Relaxed structures: Fm-3m BaF2(111) on P63/mmc Al5C3N(0001)

4 cells of BaF2(111) on 7 of Al5C3N(0001), with [01-1] along [5-4-10]; the film is strained by +1.0% and +1.0% in the plane and −0.7% along its normal. The learned potential PET-MAD placed the film on the substrate, for up to three pairs of terminations. DFT then relaxed up to 6 Å on each side of the interface, with the rest of the substrate held and the rest of the film rigid, and the same atoms of each slab alone.

The interface (70 Al, 24 Ba, 42 C, 48 F and 14 N atoms), relaxed in r2SCAN+rVV10:
198
Lattice="-1.6611 8.6315 0 -6.6445 -5.7543 0 0 0 53.76" pbc="T T F"
N -4.981 -2.881 6.66
N -6.642 -0.003 6.66
N -3.32 -0.003 6.66
N -8.303 2.874 6.66
N -4.981 2.874 6.66
N -1.659 2.874 6.66
N -3.32 5.751 6.66
Al -6.643 -1.921 6.799
Al -3.321 -1.921 6.799
Al -4.982 0.956 6.799
Al -1.66 0.956 6.799
Al -6.643 3.833 6.799
Al -3.321 3.833 6.799
Al -1.66 6.71 6.799
Al -4.982 -2.881 8.69
Al -6.643 -0.004 8.69
Al -3.321 -0.004 8.69
Al -4.982 2.873 8.69
Al -1.66 2.873 8.69
Al -3.321 5.75 8.69
Al -1.66 8.628 8.69
C -6.642 -1.922 9.01
C -3.32 -1.922 9.01
C -4.981 0.955 9.01
C -1.659 0.955 9.01
C -6.642 3.833 9.01
C -3.32 3.833 9.01
C -1.659 6.71 9.01
Al -6.644 -1.918 10.922
Al -3.322 -1.918 10.922
Al -4.983 0.959 10.922
Al -1.661 0.959 10.922
Al -6.644 3.836 10.922
Al -3.322 3.836 10.922
Al -1.661 6.714 10.922
C -4.983 -2.877 11.912
C -6.644 0 11.912
C -3.322 0 11.912
C 0 0 11.912
C -4.983 2.877 11.912
C -1.661 2.877 11.912
C -3.322 5.754 11.912
Al -6.644 -3.836 12.903
Al -4.983 -0.959 12.903
Al -1.661 -0.959 12.903
Al -6.644 1.918 12.903
Al -3.322 1.918 12.903
Al -4.983 4.795 12.903
Al -1.661 4.795 12.903
C -6.644 -3.836 14.819
C -4.983 -0.959 14.819
C -1.661 -0.959 14.819
C -6.644 1.918 14.819
C -3.322 1.918 14.819
C -4.983 4.795 14.819
C -1.661 4.795 14.819
Al -4.983 -2.877 15.111
Al -6.644 0 15.111
Al -3.322 0 15.111
Al 0 0 15.111
Al -4.983 2.877 15.111
Al -1.661 2.877 15.111
Al -3.322 5.754 15.111
Al -6.644 -3.836 17.101
N -4.983 -2.877 17.101
Al -4.983 -0.959 17.101
Al -1.661 -0.959 17.101
N -6.644 0 17.101
N -3.322 0 17.101
N 0 0 17.101
Al -6.644 1.918 17.101
Al -3.322 1.918 17.101
N -4.983 2.877 17.101
N -1.661 2.877 17.101
Al -4.983 4.795 17.101
Al -1.661 4.795 17.101
N -3.322 5.754 17.101
Al -4.983 -2.877 19.092
Al -6.644 0 19.092
Al -3.322 0 19.092
Al 0 0 19.092
Al -4.983 2.877 19.092
Al -1.661 2.877 19.092
Al -3.322 5.754 19.092
C -6.644 -3.836 19.384
C -4.983 -0.959 19.384
C -1.661 -0.959 19.384
C -6.644 1.918 19.384
C -3.322 1.918 19.384
C -4.983 4.795 19.384
C -1.661 4.795 19.384
Al -6.647 -3.807 21.303
Al -5.007 -0.977 21.303
Al -1.66 -0.959 21.314
Al -6.647 1.935 21.293
Al -3.336 1.907 21.293
Al -4.966 4.787 21.293
Al -1.634 4.783 21.303
C -4.994 -2.874 22.294
C -6.642 -0.013 22.295
C -3.327 -0.007 22.3
C -0.002 0.007 22.3
C -4.983 2.876 22.268
C -1.651 2.884 22.296
C -3.313 5.752 22.3
Al -3.372 -1.961 23.284
Al -5.007 0.942 23.259
Al -1.67 1.022 23.286
Al -3.296 3.822 23.26
Al -6.645 3.863 23.259
Al -1.598 6.689 23.287
Al -6.644 -1.921 23.436
C -3.341 -1.954 25.228
C -4.941 0.963 25.175
C -1.68 0.991 25.232
C -6.659 3.794 25.174
C -3.347 3.868 25.177
C -1.619 6.711 25.233
Al -3.31 -0.035 25.271
Al -0.033 0.004 25.276
Al -4.982 2.875 25.314
Al -3.299 5.78 25.275
C -6.643 -1.922 25.399
Al -4.981 -2.957 25.691
Al -6.575 0.033 25.693
Al -1.727 2.914 25.693
F -4.862 -3.368 27.554
F -6.269 0.325 27.559
F -2.142 3.021 27.561
F -1.657 -0.983 28.358
Ba -3.315 0.879 28.533
Ba -7.524 2.403 28.538
Ba -4.092 5.278 28.535
Ba -6.638 -1.936 28.726
F -4.979 2.855 29.335
F -4.195 -1.426 29.519
F -0.776 1.446 29.512
F -1.655 5.681 29.517
F -3.326 0.964 31.199
F -7.439 2.372 31.201
F -4.161 5.226 31.198
F -6.637 -1.942 31.359
Ba -4.133 -1.459 32.134
Ba -0.825 1.403 32.134
Ba -4.976 2.852 32.103
Ba -1.663 5.738 32.136
F -4.975 -3.861 33.001
F -1.653 -0.984 33.001
F -5.805 0.455 33.001
F -2.483 3.332 33.001
F -4.145 -1.463 34.789
F -0.823 1.415 34.789
F -4.976 2.853 34.789
F -1.654 5.73 34.789
Ba -4.975 -3.86 35.659
Ba -1.653 -0.983 35.659
Ba -5.806 0.456 35.659
Ba -2.484 3.333 35.659
F -6.636 -1.943 36.529
F -3.314 0.934 36.529
F -7.467 2.373 36.529
F -4.144 5.25 36.529
F -4.976 -3.86 38.317
F -1.654 -0.983 38.317
F -5.807 0.456 38.317
F -2.484 3.333 38.317
Ba -6.636 -1.942 39.188
Ba -3.314 0.935 39.188
Ba -7.467 2.374 39.188
Ba -4.145 5.251 39.188
F -4.144 -1.463 40.058
F -0.822 1.414 40.058
F -4.975 2.852 40.058
F -1.653 5.73 40.058
F -6.637 -1.942 41.845
F -3.315 0.935 41.845
F -7.468 2.374 41.845
F -4.145 5.251 41.845
Ba -4.146 -1.467 42.726
Ba -0.824 1.41 42.726
Ba -4.977 2.849 42.726
Ba -1.655 5.726 42.726
F -4.976 -3.859 43.616
F -1.654 -0.982 43.616
F -5.807 0.457 43.616
F -2.484 3.334 43.616
F -4.143 -1.464 45.363
F -0.821 1.413 45.363
F -4.973 2.851 45.363
F -1.651 5.729 45.363
Ba -4.972 -3.864 46.248
Ba -1.65 -0.986 46.248
Ba -5.802 0.452 46.248
Ba -2.48 3.329 46.248
F -6.635 -1.941 47.043
F -3.313 0.936 47.043
F -7.466 2.374 47.043
F -4.144 5.252 47.043

The strained slab of Fm-3m BaF2(111) alone (24 Ba and 48 F atoms), relaxed in r2SCAN+rVV10:
72
Lattice="-1.6611 8.6315 0 -6.6445 -5.7543 0 0 0 33.6" pbc="T T F"
F -4.966 -3.872 7.18
F -1.644 -0.995 7.187
F -5.798 0.446 7.184
F -2.476 3.321 7.183
Ba -6.631 -1.952 7.979
Ba -3.307 0.92 7.977
Ba -7.46 2.362 7.978
Ba -4.138 5.236 7.978
F -4.137 -1.474 8.862
F -0.817 1.402 8.863
F -4.969 2.841 8.862
F -1.648 5.717 8.864
F -6.628 -1.951 10.61
F -3.307 0.925 10.607
F -7.46 2.365 10.607
F -4.135 5.243 10.608
Ba -4.138 -1.473 11.498
Ba -0.816 1.403 11.497
Ba -4.969 2.84 11.497
Ba -1.648 5.719 11.498
F -4.968 -3.871 12.378
F -1.646 -0.993 12.378
F -5.799 0.445 12.378
F -2.477 3.322 12.378
F -4.139 -1.472 14.165
F -0.817 1.405 14.165
F -4.97 2.843 14.165
F -1.647 5.721 14.165
Ba -4.969 -3.87 15.036
Ba -1.647 -0.993 15.036
Ba -5.799 0.446 15.036
Ba -2.477 3.323 15.036
F -6.63 -1.953 15.906
F -3.307 0.925 15.906
F -7.46 2.363 15.906
F -4.138 5.24 15.906
F -4.97 -3.87 17.693
F -1.647 -0.993 17.693
F -5.8 0.446 17.693
F -2.478 3.323 17.693
Ba -6.63 -1.952 18.564
Ba -3.308 0.925 18.564
Ba -7.46 2.364 18.564
Ba -4.138 5.241 18.564
F -4.138 -1.473 19.434
F -0.816 1.404 19.434
F -4.968 2.843 19.434
F -1.646 5.72 19.434
F -6.631 -1.952 21.222
F -3.308 0.925 21.222
F -7.461 2.364 21.222
F -4.139 5.241 21.222
Ba -4.14 -1.476 22.103
Ba -0.818 1.401 22.103
Ba -4.971 2.839 22.103
Ba -1.648 5.716 22.103
F -4.97 -3.869 22.992
F -1.647 -0.991 22.992
F -5.8 0.447 22.992
F -2.478 3.324 22.992
F -4.136 -1.474 24.739
F -0.814 1.403 24.739
F -4.967 2.842 24.739
F -1.645 5.719 24.739
Ba -4.965 -3.873 25.624
Ba -1.643 -0.996 25.624
Ba -5.796 0.442 25.624
Ba -2.474 3.32 25.624
F -6.629 -1.951 26.419
F -3.307 0.926 26.419
F -7.459 2.365 26.419
F -4.137 5.242 26.419

The interface (70 Al, 24 Ba, 42 C, 48 F and 14 N atoms), relaxed in r2SCAN+rVV10:
198
Lattice="-1.6611 8.6315 0 -6.6445 -5.7543 0 0 0 53.76" pbc="T T F"
Al -4.984 -2.878 6.667
Al -6.645 -0.001 6.667
Al -3.323 -0.001 6.667
Al -0.001 -0.001 6.667
Al -4.984 2.876 6.667
Al -1.662 2.876 6.667
Al -3.323 5.753 6.667
C -6.645 -3.837 6.911
C -4.984 -0.96 6.911
C -1.662 -0.96 6.911
C -6.645 1.917 6.911
C -3.323 1.917 6.911
C -4.984 4.794 6.911
C -1.662 4.794 6.911
Al -6.641 -3.839 8.852
Al -4.98 -0.961 8.852
Al -1.658 -0.961 8.852
Al -6.641 1.916 8.852
Al -3.319 1.916 8.852
Al -4.98 4.793 8.852
Al -1.658 4.793 8.852
C -4.983 -2.879 9.859
C -6.644 -0.002 9.859
C -3.321 -0.002 9.859
C -4.983 2.875 9.859
C -1.66 2.875 9.859
C -3.321 5.753 9.859
C -1.66 8.63 9.859
Al -6.644 -1.919 10.844
Al -3.322 -1.919 10.844
Al -4.983 0.958 10.844
Al -1.661 0.958 10.844
Al -6.644 3.835 10.844
Al -3.322 3.835 10.844
Al -1.661 6.712 10.844
C -6.644 -1.918 12.758
C -3.322 -1.918 12.758
C -4.983 0.959 12.758
C -1.661 0.959 12.758
C -6.644 3.836 12.758
C -3.322 3.836 12.758
C -1.661 6.713 12.758
Al -4.983 -2.877 13.05
Al -6.644 0 13.05
Al -3.322 0 13.05
Al 0 0 13.05
Al -4.983 2.877 13.05
Al -1.661 2.877 13.05
Al -3.322 5.754 13.05
N -4.983 -2.877 15.04
Al -6.644 -1.918 15.04
Al -3.322 -1.918 15.04
N -6.644 0 15.04
N -3.322 0 15.04
N 0 0 15.04
Al -4.983 0.959 15.04
Al -1.661 0.959 15.04
N -4.983 2.877 15.04
N -1.661 2.877 15.04
Al -6.644 3.836 15.04
Al -3.322 3.836 15.04
N -3.322 5.754 15.04
Al -1.661 6.713 15.04
Al -4.983 -2.877 17.03
Al -6.644 0 17.03
Al -3.322 0 17.03
Al 0 0 17.03
Al -4.983 2.877 17.03
Al -1.661 2.877 17.03
Al -3.322 5.754 17.03
C -6.644 -1.918 17.322
C -3.322 -1.918 17.322
C -4.983 0.959 17.322
C -1.661 0.959 17.322
C -6.644 3.836 17.322
C -3.322 3.836 17.322
C -1.661 6.713 17.322
Al -6.644 -1.918 19.238
Al -3.322 -1.918 19.238
Al -4.983 0.959 19.238
Al -1.661 0.959 19.238
Al -6.644 3.836 19.238
Al -3.322 3.836 19.238
Al -1.661 6.713 19.238
C -4.983 -2.877 20.229
C -6.644 0 20.229
C -3.322 0 20.229
C 0 0 20.229
C -4.983 2.877 20.229
C -1.661 2.877 20.229
C -3.322 5.754 20.229
Al -6.65 -3.854 21.224
Al -4.959 -0.952 21.23
Al -1.674 -0.945 21.224
Al -6.663 1.936 21.23
Al -3.304 1.922 21.224
Al -4.984 4.795 21.21
Al -1.667 4.771 21.23
C -6.636 -3.87 23.127
C -1.695 -0.951 23.127
C -3.299 1.942 23.127
C -4.984 4.795 23.124
C -4.967 -0.946 23.157
C -6.665 1.926 23.157
C -1.658 4.773 23.157
Al -5.024 -2.889 23.437
Al -6.645 0 23.397
Al -4.954 2.848 23.437
Al -3.312 5.794 23.437
Al -0.071 -0.004 23.524
Al -3.29 0.062 23.524
Al -1.624 2.817 23.524
Al -4.983 4.795 25.146
Al -4.994 -0.946 25.248
Al -6.651 1.902 25.248
Al -1.644 4.797 25.248
N -4.921 -2.852 25.484
N -6.644 0 25.51
N -3.387 0.077 25.549
N -5.037 2.917 25.484
N -3.33 5.686 25.483
N -1.696 8.535 25.549
N -1.561 2.893 25.551
Al -6.549 -3.901 25.675
Al -1.763 -1.011 25.675
Al -3.315 2.031 25.676
F -6.186 -4.109 27.528
F -2.122 -1.222 27.527
F -3.318 2.442 27.529
Ba -4.985 4.785 28.375
Ba -4.15 0.301 28.642
Ba -0.981 3.429 28.645
Ba -1.517 7.751 28.643
F -6.645 -0.01 28.91
F -4.907 -2.135 29.387
F -5.671 2.557 29.385
F -2.712 5.307 29.384
F -1.66 0.95 29.521
F -4.142 0.437 31.246
F -0.862 3.352 31.247
F -4.983 4.782 31.191
F -1.639 7.684 31.246
Ba -4.992 -1.955 32.085
Ba -1.661 0.946 32.133
Ba -5.788 2.389 32.085
Ba -2.509 5.282 32.085
F -5.814 -4.329 32.97
F -2.491 -1.452 32.97
F -6.644 -0.013 32.97
F -3.322 2.864 32.97
F -4.984 -1.931 34.758
F -1.662 0.947 34.758
F -5.815 2.385 34.758
F -2.492 5.262 34.758
Ba -5.814 -4.328 35.629
Ba -2.492 -1.451 35.629
Ba -6.644 -0.012 35.629
Ba -3.322 2.865 35.629
F -4.152 0.466 36.499
F -0.83 3.343 36.499
F -4.983 4.782 36.499
F -1.661 7.659 36.499
F -5.815 -4.328 38.286
F -2.492 -1.451 38.286
F -6.645 -0.013 38.286
F -3.323 2.865 38.286
Ba -4.153 0.467 39.157
Ba -0.831 3.344 39.157
Ba -4.983 4.783 39.157
Ba -1.661 7.66 39.157
F -4.983 -1.931 40.027
F -1.661 0.946 40.027
F -5.814 2.384 40.027
F -2.491 5.261 40.027
F -4.154 0.467 41.815
F -0.831 3.344 41.815
F -4.984 4.783 41.815
F -1.662 7.66 41.815
Ba -4.985 -1.935 42.696
Ba -1.663 0.942 42.696
Ba -5.816 2.381 42.696
Ba -2.493 5.258 42.696
F -5.815 -4.327 43.585
F -2.492 -1.45 43.585
F -6.645 -0.011 43.585
F -3.323 2.866 43.585
F -4.982 -1.932 45.332
F -1.659 0.945 45.332
F -5.812 2.383 45.332
F -2.49 5.261 45.332
Ba -5.81 -4.332 46.217
Ba -2.488 -1.455 46.217
Ba -6.641 -0.016 46.217
Ba -3.319 2.861 46.217
F -4.152 0.468 47.012
F -0.829 3.345 47.012
F -4.982 4.784 47.012
F -1.66 7.661 47.012
